Relaxed point defects in BeSe (F-43m)

Each is one defect in a periodic cell, named by the atoms that it adds and removes. Nearby atoms may have rearranged, and its site needn't be the most stable one. Unless it was free, the lattice is the bulk crystal's, which may come from another functional.

Be in place of one Se atom (Be28Se26, charge -4), loosely relaxed in r2SCAN:
54
Lattice="-7.7428 0 7.7428 0 7.7428 7.7428 -7.7428 7.7428 0" pbc="T T T"
Be -7.74 7.986 0.249
Be -5.185 2.616 2.618
Be -7.774 5.233 2.625
Be -10.309 7.765 2.675
Se -9.005 9.034 3.846
Se -3.856 3.877 3.865
Se -6.475 6.481 3.901
Be -10.25 10.267 5.116
Be -10.363 5.21 5.223
Be -5.207 5.174 5.154
Be -7.819 7.77 5.152
Be -7.767 2.61 5.255
Be -12.935 7.776 5.302
Se -9.029 11.621 6.437
Se -6.454 3.92 6.462
Se -9.055 6.486 6.493
Se -3.889 6.471 6.463
Se -11.619 9.12 6.457
Se -6.473 9.061 6.466
Be -10.293 2.654 7.778
Be -7.806 5.131 7.778
Be -12.92 5.271 7.759
Be -10.418 7.764 7.758
Be -5.184 7.772 7.78
Be -7.769 10.354 7.772
Be -10.325 12.91 7.794
Be -13.135 10.304 7.987
Be -13.574 8.395 8.367
Se -8.983 3.829 9.04
Se -11.619 6.468 9.082
Se -6.472 6.469 9.06
Se -9.075 9.061 9.056
Se -3.883 9.062 9.064
Se -11.629 11.665 9.054
Se -6.479 11.667 9.053
Se -9.083 14.211 9.053
Be -14.614 9.452 9.387
Be -10.259 5.105 10.25
Be -13.185 8.027 10.288
Be -7.766 7.767 10.363
Be -10.388 10.36 10.368
Be -12.924 12.891 10.419
Se -9.038 6.442 11.606
Se -11.637 9.061 11.644
Se -14.194 11.582 11.585
Se -6.475 9.065 11.663
Se -9.066 11.648 11.663
Se -11.656 14.241 11.663
Be -15.426 12.836 12.846
Be -10.335 7.791 12.898
Be -12.925 10.406 12.895
Se -9.086 9.044 14.202
Se -11.642 11.647 14.233
Se -14.277 14.208 14.203

Be in place of one Se atom (Be28Se26, charge +3, atomic moments summing to 0.4 μB), loosely relaxed in r2SCAN:
54
Lattice="-7.7428 0 7.7428 0 7.7428 7.7428 -7.7428 7.7428 0" pbc="T T T"
Be -7.693 7.798 2.471
Be -0.172 2.847 2.736
Be -4.918 7.585 2.731
Se -3.852 3.899 3.825
Se -6.472 6.491 3.824
Se -9.003 9.025 3.823
Be -2.66 2.69 5.224
Be -5.062 5.092 5.222
Be -10.322 5.171 5.154
Be -7.727 7.769 5.261
Se -6.463 3.89 6.429
Se -9.03 6.465 6.433
Se -3.862 6.477 6.421
Se -11.609 9.03 6.431
Se -6.438 9.059 6.441
Se -9.017 11.634 6.418
Be -4.906 2.849 7.481
Be -2.664 5.087 7.637
Be -0.137 7.613 7.554
Be -7.719 5.218 7.746
Be -10.278 7.777 7.747
Be -5.167 7.758 7.738
Be -7.74 10.326 7.739
Se -9.023 3.894 8.98
Se -11.605 6.475 8.98
Se -6.447 6.484 9.009
Se -9.012 9.048 9.011
Se -3.883 9.066 8.997
Se -11.616 11.624 9.043
Se -6.431 11.609 8.997
Se -9.035 14.203 9.042
Be -10.292 5.208 10.303
Be -5.185 5.219 10.299
Be -7.734 7.761 10.311
Be -2.701 7.772 10.297
Be -10.28 10.311 10.299
Be -5.17 10.323 10.317
Be -7.724 12.79 10.297
Se -9.021 6.475 11.596
Se -6.45 9.048 11.587
Se -11.611 9.07 11.59
Se -14.168 11.63 11.592
Se -9.035 11.623 11.594
Se -11.613 14.203 11.594
Be -7.733 5.206 12.883
Be -10.293 7.759 12.882
Be -5.172 7.772 12.853
Be -12.899 10.34 12.916
Be -7.723 10.324 12.856
Se -9.006 9.071 14.182
Se -11.608 11.631 14.178
Se -14.165 14.232 14.182
Be -10.333 10.337 15.468
Be -12.903 12.904 15.469

Be in place of one Se atom (Be28Se26, charge -3, atomic moments summing to 0.5 μB), loosely relaxed in r2SCAN:
54
Lattice="-7.7428 0 7.7428 0 7.7428 7.7428 -7.7428 7.7428 0" pbc="T T T"
Be -0.016 0.197 0.213
Be -5.17 2.609 2.617
Be -7.776 5.23 2.62
Be -10.327 7.771 2.672
Se -9.01 9.032 3.85
Se -3.863 3.89 3.874
Se -6.471 6.483 3.9
Be -10.282 10.275 5.128
Be -7.773 2.616 5.244
Be -10.358 5.201 5.222
Be -5.201 5.187 5.167
Be -7.811 7.768 5.161
Be -12.933 7.777 5.255
Se -9.039 11.625 6.438
Se -6.46 3.924 6.465
Se -9.063 6.489 6.492
Se -3.887 6.472 6.46
Se -11.641 9.092 6.491
Se -6.478 9.065 6.467
Be -10.311 2.649 7.776
Be -7.803 5.149 7.777
Be -12.924 5.238 7.78
Be -10.387 7.764 7.778
Be -5.187 7.771 7.766
Be -7.769 10.354 7.765
Be -10.335 12.918 7.778
Be -13.096 10.336 7.959
Be -13.572 8.398 8.364
Se -8.975 3.817 9.031
Se -11.63 6.476 9.08
Se -6.469 6.477 9.055
Se -9.06 9.066 9.066
Se -3.892 9.055 9.054
Se -6.481 11.646 9.065
Se -11.63 11.678 9.058
Se -9.097 14.215 9.058
Be -14.613 9.453 9.371
Be -10.263 5.106 10.257
Be -13.116 7.962 10.285
Be -7.765 7.755 10.361
Be -10.383 10.365 10.365
Be -12.929 12.909 10.414
Se -9.047 6.447 11.616
Se -11.637 9.058 11.642
Se -6.483 9.069 11.65
Se -14.192 11.593 11.59
Se -9.061 11.651 11.65
Se -11.652 14.235 11.67
Be -10.344 7.785 12.909
Be -12.925 10.399 12.903
Be -15.431 12.866 12.867
Se -9.086 9.047 14.206
Se -11.65 11.654 14.236
Se -14.25 14.232 14.233
